Relaxed structures: P41212 Ti5Si4(101) on P6422 TaSi2(10-10)

1 cell of Ti5Si4(101) on 3 of TaSi2(10-10), with [010] along [0001]; the film is strained by +3.2% and −1.9% in the plane and −0.2% along its normal. The learned potential PET-MAD placed the film on the substrate, for up to three pairs of terminations. DFT then relaxed up to 6 Å on each side of the interface, with the rest of the substrate held and the rest of the film rigid, and the same atoms of each slab alone.

The strained slab of P41212 Ti5Si4(101) alone (32 Si and 40 Ti atoms), relaxed in r2SCAN+rVV10:
72
Lattice="0 6.5525 0 -14.3016 0 0 0 0 25.6" pbc="T T F"
Si -0.692 2.4 7.008
Si -11.798 5.811 7.603
Ti -2.964 1.524 7.682
Ti -1.888 4.436 7.793
Si -8.568 2.541 8.07
Ti -14.114 0.27 8.155
Ti -13.116 3.689 8.297
Ti -5.879 2.23 8.475
Ti -7.898 0.222 8.686
Ti -10.813 1.364 8.705
Ti -9.896 4.622 8.839
Si -7.286 4.298 9.084
Ti -4.949 5.77 9.147
Si -3.74 3.427 9.207
Si -2.193 6.456 9.371
Ti -1.277 2.466 9.653
Si -0.423 4.873 9.834
Si -13.075 1.704 9.976
Ti -12.305 5.748 10.213
Si -11.337 3.324 10.384
Si -9.783 6.497 10.517
Si -6.292 1.046 10.551
Ti -3.686 1.385 10.728
Ti -8.601 2.334 10.805
Ti -5.677 3.516 11.047
Ti -0.443 0.375 11.31
Ti -2.679 4.614 11.346
Ti -7.54 5.573 11.318
Si -4.92 5.976 11.739
Ti -11.429 1.307 11.91
Ti -13.717 3.583 11.878
Si -1.696 2.276 12.257
Ti -10.489 4.626 12.446
Si -12.848 5.931 12.724
Si -9.099 0.4 12.767
Si -7.756 3.674 12.844
Si -4.05 2.647 12.903
Ti -6.413 1.356 13.181
Si -0.902 5.543 13.336
Ti -3.164 0.308 13.733
Ti -5.457 4.584 13.678
Si -11.956 2.69 13.876
Ti -14.207 1.339 14.243
Ti -9.361 2.321 14.274
Ti -2.125 3.646 14.312
Ti -11.219 0.214 14.532
Ti -13.241 4.605 14.82
Ti -8.294 5.597 14.785
Si -7.124 3.219 15.122
Si -10.628 4.326 15.106
Si -5.513 0.041 15.222
Ti -4.589 2.473 15.397
Si -3.808 4.97 15.616
Si -2.146 1.607 15.793
Ti -1.312 5.733 15.945
Si -13.194 0.068 16.286
Si -0.395 3.231 16.287
Si -9.532 0.981 16.395
Ti -11.913 2.321 16.468
Ti -6.957 1.311 16.758
Ti -6.072 4.624 16.887
Ti -9.062 3.453 17.039
Ti -3.744 0.403 17.292
Ti -10.968 5.603 17.255
Ti -2.783 3.589 17.451
Si -8.298 5.808 17.503
Ti -0.616 1.199 17.845
Si -5.067 2.514 17.979
Ti -13.734 4.829 18.079
Si -12.53 0.667 18.479
Si -11.427 3.537 18.549
Si -1.837 5.688 18.531

The interface (86 Si, 27 Ta and 40 Ti atoms), relaxed in r2SCAN+rVV10:
153
Lattice="0 6.5525 0 -14.3016 0 0 0 0 38.4" pbc="T T F"
Si -12.929 2.404 7.473
Si -8.162 2.404 7.473
Si -3.395 2.404 7.473
Si -10.899 6.343 7.477
Si -6.132 6.343 7.477
Si -1.365 6.343 7.477
Si -9.535 4.369 7.9
Si -4.768 4.369 7.9
Si -0.001 4.369 7.9
Ta -13.17 0.007 8.628
Ta -8.403 0.007 8.628
Ta -3.635 0.007 8.628
Ta -10.665 2.18 8.632
Ta -5.897 2.18 8.632
Ta -1.13 2.18 8.632
Si -11.917 4.37 9.252
Si -7.15 4.37 9.252
Si -2.383 4.37 9.252
Si -10.804 0.018 10.058
Si -6.037 0.018 10.058
Si -1.27 0.018 10.058
Si -13.028 2.169 10.058
Si -8.261 2.169 10.058
Si -3.494 2.169 10.058
Ta -9.537 4.369 10.676
Ta -4.77 4.369 10.676
Ta -0.003 4.369 10.676
Si -10.772 2.205 11.333
Si -6.005 2.205 11.333
Si -1.238 2.205 11.333
Si -13.064 6.534 11.329
Si -8.296 6.534 11.329
Si -3.529 6.534 11.329
Si -11.92 4.369 11.946
Si -7.152 4.369 11.946
Si -2.385 4.369 11.946
Ta -10.726 0 12.71
Ta -5.959 0 12.71
Ta -1.192 0 12.71
Ta -13.11 2.184 12.71
Ta -8.343 2.184 12.71
Ta -3.575 2.184 12.71
Si -9.524 4.383 13.482
Si -4.773 4.371 13.47
Si -0.013 4.351 13.46
Si -10.659 2.174 14.112
Si -5.92 2.195 14.145
Si -1.132 2.158 14.148
Si -13.153 6.534 14.108
Si -3.634 6.549 14.137
Si -8.412 0.033 14.175
Ta -11.916 4.351 14.742
Ta -2.396 4.335 14.794
Ta -7.151 4.409 14.784
Si -13.135 2.132 15.427
Si -3.676 2.187 15.447
Si -8.403 2.26 15.448
Si -1.103 6.499 15.433
Si -5.925 0.037 15.493
Si -10.67 6.536 15.46
Si -14.3 4.271 16.028
Si -9.528 4.441 16.115
Si -4.803 4.393 16.082
Ta -10.687 2.199 16.741
Ta -13.067 6.43 16.759
Ta -3.546 6.523 16.821
Ta -8.389 0.138 16.899
Ta -1.145 2.098 16.903
Ta -6.04 2.265 16.902
Si -11.946 4.252 17.585
Si -2.419 4.336 17.696
Si -7.244 4.476 17.876
Si -3.611 2.152 18.107
Si -0.994 6.257 18.124
Si -12.884 1.98 18.181
Si -5.86 0.192 18.394
Si -8.652 2.426 18.438
Ta -0.019 3.944 18.737
Ta -4.801 4.514 18.798
Ta -9.694 4.862 18.815
Si -10.912 0.864 19.017
Si -0.723 1.483 19.651
Ti -3.028 0.085 19.828
Si -5.336 2.314 19.794
Si -11.927 4.319 20.082
Si -8.466 0.657 20.207
Ti -2.434 3.204 20.161
Ti -14.118 5.737 20.62
Ti -12.881 2.042 20.861
Ti -5.819 0.29 20.977
Ti -9.842 2.906 20.997
Ti -7.808 4.915 21.017
Ti -10.744 6.287 21.26
Si -7.236 2.438 21.605
Ti -4.895 4.131 21.64
Si -3.769 1.746 21.768
Si -2.151 5.062 21.823
Ti -1.264 0.97 22.136
Si -0.43 3.394 22.123
Si -13.006 0.168 22.586
Ti -12.264 4.163 22.658
Si -11.209 1.746 22.896
Si -9.72 4.752 22.956
Si -6.281 5.881 23.098
Ti -8.557 0.639 23.197
Ti -3.684 6.308 23.269
Ti -5.659 1.812 23.577
Ti -2.608 3.043 23.752
Ti -7.495 3.856 23.773
Ti -0.426 5.317 23.768
Si -4.869 4.314 24.238
Ti -13.719 2.033 24.29
Ti -11.352 6.201 24.402
Si -1.652 0.671 24.733
Ti -10.433 2.988 24.983
Si -12.809 4.268 25.201
Si -7.704 2.026 25.327
Si -9.098 5.307 25.266
Si -3.998 0.998 25.387
Ti -6.35 6.254 25.65
Si -0.845 3.895 25.819
Ti -5.402 2.937 26.151
Ti -3.107 5.212 26.212
Si -11.899 1.028 26.394
Ti -14.167 6.259 26.72
Ti -9.293 0.662 26.77
Ti -2.077 2.005 26.788
Ti -11.165 5.122 27.032
Ti -13.179 2.963 27.334
Ti -8.243 3.94 27.281
Si -7.042 1.566 27.573
Si -10.571 2.662 27.597
Si -5.466 4.949 27.687
Ti -4.539 0.829 27.872
Si -3.764 3.329 28.091
Si -2.111 6.52 28.272
Ti -1.274 4.096 28.422
Si -13.15 5.01 28.745
Si -0.359 1.582 28.771
Si -9.513 5.902 28.931
Ti -11.87 0.722 29.035
Ti -6.911 6.21 29.22
Ti -8.903 1.814 29.403
Ti -6.036 2.997 29.351
Ti -10.96 3.932 29.674
Ti -3.731 5.326 29.759
Ti -2.754 1.946 29.926
Si -8.284 4.163 30.023
Ti -0.582 6.106 30.317
Si -5.047 0.884 30.451
Ti -13.816 3.257 30.5
Si -1.856 4.067 31.014
Si -12.524 5.469 30.975

The strained slab of P41212 Ti5Si4(101) alone (32 Si and 40 Ti atoms), relaxed in r2SCAN+rVV10:
72
Lattice="0 6.5525 0 -14.3016 0 0 0 0 25.6" pbc="T T F"
Si -0.599 0.757 7.021
Si -4.261 2.207 7.088
Ti -2.945 0.009 7.575
Si -11.748 4.149 7.592
Ti -1.882 2.779 7.74
Si -8.561 0.874 8.078
Ti -14.039 5.178 8.146
Ti -13.048 2.024 8.305
Ti -5.864 0.703 8.417
Ti -7.918 5.092 8.671
Ti -10.792 6.253 8.718
Ti -9.881 2.954 8.858
Si -7.317 2.625 9.15
Ti -4.952 3.959 9.077
Si -3.66 1.741 9.319
Si -2.153 4.841 9.284
Ti -1.233 0.808 9.65
Si -0.39 3.217 9.803
Si -13.043 0.042 9.984
Ti -12.272 4.089 10.21
Si -11.314 1.658 10.404
Si -9.766 4.838 10.529
Si -6.253 5.927 10.479
Ti -3.64 6.25 10.726
Ti -8.578 0.661 10.818
Ti -5.651 1.844 11.052
Ti -7.522 3.931 11.331
Ti -0.43 5.258 11.283
Ti -2.635 2.976 11.351
Si -4.908 4.306 11.693
Ti -13.702 1.932 11.866
Ti -11.417 6.196 11.923
Si -1.661 0.614 12.253
Ti -10.469 2.968 12.454
Si -12.828 4.256 12.71
Si -7.723 2.014 12.836
Si -9.117 5.296 12.775
Si -4.017 0.987 12.896
Ti -6.369 6.243 13.158
Si -0.864 3.884 13.328
Ti -5.421 2.926 13.66
Ti -3.126 5.201 13.721
Si -11.918 1.017 13.903
Ti -14.186 6.248 14.229
Ti -9.312 0.651 14.278
Ti -2.096 1.994 14.297
Ti -11.184 5.111 14.541
Ti -13.198 2.952 14.843
Ti -8.262 3.929 14.79
Si -7.061 1.555 15.082
Si -10.59 2.651 15.106
Si -5.485 4.938 15.196
Ti -4.558 0.818 15.381
Si -3.783 3.317 15.6
Si -2.13 6.509 15.781
Ti -1.293 4.085 15.93
Si -0.378 1.571 16.28
Si -13.169 4.998 16.254
Si -9.532 5.891 16.44
Ti -11.889 0.71 16.544
Ti -6.93 6.199 16.729
Ti -8.922 1.803 16.912
Ti -6.055 2.986 16.86
Ti -10.979 3.92 17.183
Ti -3.75 5.315 17.268
Ti -2.773 1.935 17.435
Si -8.303 4.152 17.532
Ti -0.601 6.094 17.826
Si -5.066 0.873 17.96
Ti -13.835 3.246 18.009
Si -1.875 4.056 18.523
Si -12.543 5.458 18.484

The interface (86 Si, 27 Ta and 40 Ti atoms), relaxed in r2SCAN+rVV10:
153
Lattice="0 6.5525 0 -14.3016 0 0 0 0 38.4" pbc="T T F"
Si -12.929 2.404 7.361
Si -8.162 2.404 7.361
Si -3.395 2.404 7.361
Si -10.899 6.343 7.365
Si -6.132 6.343 7.365
Si -1.365 6.343 7.365
Si -9.535 4.369 7.788
Si -4.768 4.369 7.788
Si -0.001 4.369 7.788
Ta -13.17 0.007 8.515
Ta -8.403 0.007 8.515
Ta -3.635 0.007 8.515
Ta -10.665 2.18 8.519
Ta -5.897 2.18 8.519
Ta -1.13 2.18 8.519
Si -11.917 4.37 9.14
Si -7.15 4.37 9.14
Si -2.383 4.37 9.14
Si -10.804 0.018 9.946
Si -6.037 0.018 9.946
Si -1.27 0.018 9.946
Si -13.028 2.169 9.945
Si -8.261 2.169 9.945
Si -3.494 2.169 9.945
Ta -9.537 4.369 10.564
Ta -4.77 4.369 10.564
Ta -0.003 4.369 10.564
Si -10.772 2.205 11.22
Si -6.005 2.205 11.22
Si -1.238 2.205 11.22
Si -13.064 6.534 11.217
Si -8.296 6.534 11.217
Si -3.529 6.534 11.217
Si -11.92 4.369 11.834
Si -7.152 4.369 11.834
Si -2.385 4.369 11.834
Ta -10.726 0 12.598
Ta -5.959 0 12.598
Ta -1.192 0 12.598
Ta -13.11 2.184 12.598
Ta -8.343 2.184 12.598
Ta -3.575 2.184 12.598
Si -4.772 4.37 13.328
Si -14.297 4.365 13.351
Si -9.535 4.372 13.368
Si -13.166 0.025 14.044
Si -10.698 2.185 14.023
Si -5.91 2.185 14.014
Si -1.109 2.169 14.04
Si -3.637 6.546 14.018
Si -8.409 0.02 14.057
Ta -2.367 4.36 14.647
Ta -11.926 4.384 14.653
Ta -7.157 4.381 14.66
Si -8.436 2.21 15.335
Si -3.634 2.189 15.288
Si -1.114 6.526 15.335
Si -10.671 0.009 15.355
Si -5.937 0.02 15.368
Si -13.152 2.204 15.435
Si -14.281 4.335 15.948
Si -4.752 4.415 15.868
Si -9.561 4.391 15.989
Ta -8.407 0.027 16.743
Ta -3.553 0.007 16.742
Ta -5.936 2.25 16.684
Ta -13.092 6.53 16.704
Ta -1.199 2.106 16.788
Ta -10.741 2.211 16.758
Si -7.207 4.292 17.442
Si -2.305 4.368 17.53
Si -11.824 4.484 17.551
Si -3.568 2.301 17.957
Si -8.344 2.183 18.142
Si -1.002 6.274 18.158
Si -10.745 0.087 18.33
Si -5.528 0.515 18.509
Ta -4.716 4.628 18.499
Ta -14.137 3.956 18.593
Ta -9.499 4.427 18.85
Si -11.376 2.365 19.328
Si -0.706 1.609 19.521
Si -6.94 5.396 19.523
Si -4.979 2.565 19.805
Ti -3.133 0.465 19.904
Ti -2.389 3.445 20.143
Si -12.06 4.689 20.106
Si -8.826 1.531 20.469
Ti -0.116 5.818 20.65
Ti -6.261 0.98 21.048
Ti -13.32 2.569 21.039
Ti -11.078 0.303 21.173
Ti -8.407 5.66 21.383
Ti -10.25 3.488 21.516
Ti -5.318 4.489 21.571
Si -7.648 3.147 21.737
Si -3.982 2.187 21.878
Si -2.497 5.407 21.854
Ti -1.546 1.345 22.148
Si -0.793 3.782 22.336
Si -13.374 0.565 22.58
Ti -12.625 4.625 22.76
Si -11.674 2.174 23.05
Si -10.185 5.403 23.147
Si -6.627 6.417 23.166
Ti -4.005 0.187 23.325
Ti -8.971 1.218 23.359
Ti -6.005 2.324 23.64
Ti -2.996 3.498 23.899
Ti -7.909 4.413 23.918
Ti -0.791 5.777 23.863
Si -5.266 4.782 24.276
Ti -14.07 2.471 24.411
Ti -11.8 0.158 24.544
Si -2.022 1.136 24.812
Ti -10.814 3.498 25.046
Si -13.187 4.765 25.299
Si -8.083 2.523 25.425
Si -9.477 5.805 25.364
Si -4.376 1.496 25.485
Ti -6.731 0.198 25.757
Si -1.222 4.391 25.918
Ti -5.776 3.439 26.259
Ti -3.488 5.705 26.309
Si -12.285 1.543 26.472
Ti -0.217 0.17 26.842
Ti -9.673 1.15 26.882
Ti -2.47 2.505 26.876
Ti -11.556 5.634 27.148
Ti -13.542 3.499 27.445
Ti -8.62 4.451 27.395
Si -7.423 2.07 27.68
Si -10.937 3.176 27.654
Si -5.841 5.447 27.803
Ti -4.915 1.323 27.974
Si -4.136 3.823 28.205
Si -2.486 0.448 28.356
Ti -1.627 4.585 28.53
Si -0.739 2.042 28.78
Si -13.47 5.523 28.997
Ti -12.282 1.342 29.071
Si -9.942 6.416 29.097
Ti -7.291 0.166 29.329
Ti -9.313 2.329 29.496
Ti -6.412 3.492 29.464
Ti -11.346 4.339 29.751
Ti -4.074 5.816 29.877
Ti -3.088 2.423 30.021
Si -8.672 4.669 30.136
Ti -0.953 0.056 30.373
Ti -14.19 3.58 30.504
Si -5.398 1.377 30.551
Si -2.142 4.549 31.145

The strained slab of P41212 Ti5Si4(101) alone (32 Si and 40 Ti atoms), relaxed in r2SCAN+rVV10:
72
Lattice="0 6.5525 0 -14.3016 0 0 0 0 25.6" pbc="T T F"
Si -1.066 1.261 7.015
Si -4.695 2.785 7.101
Si -5.804 5.731 7.083
Ti -3.485 0.449 7.516
Si -12.168 4.658 7.582
Ti -2.298 3.319 7.709
Si -8.974 1.409 8.082
Ti -0.148 5.712 8.125
Ti -13.491 2.535 8.272
Ti -6.294 1.218 8.365
Ti -8.196 5.625 8.556
Ti -11.195 0.219 8.679
Ti -10.27 3.506 8.834
Ti -5.348 4.479 9.118
Si -7.737 3.148 9.178
Si -4.057 2.242 9.295
Si -2.55 5.369 9.281
Ti -1.64 1.329 9.634
Si -0.793 3.748 9.784
Si -13.441 0.57 9.968
Ti -12.661 4.62 10.193
Si -11.711 2.188 10.361
Si -10.131 5.391 10.487
Si -6.635 6.478 10.506
Ti -4.009 0.221 10.754
Ti -8.959 1.214 10.802
Ti -6.035 2.384 11.052
Ti -3.031 3.492 11.339
Ti -7.896 4.472 11.324
Ti -0.824 5.785 11.27
Si -5.29 4.854 11.724
Ti -14.086 2.468 11.84
Ti -11.803 0.18 11.904
Si -2.041 1.147 12.247
Ti -10.854 3.515 12.41
Si -13.213 4.791 12.699
Si -8.109 2.549 12.825
Si -9.503 5.83 12.764
Si -4.402 1.521 12.885
Ti -6.757 0.223 13.157
Si -1.248 4.416 13.318
Ti -5.803 3.465 13.659
Ti -3.515 5.731 13.709
Si -12.311 1.568 13.871
Ti -0.244 0.196 14.242
Ti -9.699 1.176 14.281
Ti -2.496 2.531 14.276
Ti -11.582 5.66 14.547
Ti -13.568 3.525 14.845
Ti -8.646 4.477 14.794
Si -7.449 2.095 15.079
Si -10.963 3.201 15.054
Si -5.867 5.472 15.203
Ti -4.941 1.349 15.374
Si -4.163 3.848 15.605
Si -2.512 0.474 15.756
Ti -1.653 4.611 15.93
Si -0.765 2.068 16.18
Si -13.496 5.549 16.396
Ti -12.309 1.367 16.471
Si -9.968 6.442 16.496
Ti -7.317 0.191 16.729
Ti -9.339 2.354 16.895
Ti -6.439 3.517 16.864
Ti -11.372 4.365 17.151
Ti -4.1 5.841 17.277
Ti -3.114 2.449 17.421
Si -8.698 4.694 17.536
Ti -0.98 0.082 17.773
Ti -14.217 3.605 17.903
Si -5.424 1.402 17.951
Si -2.169 4.574 18.544
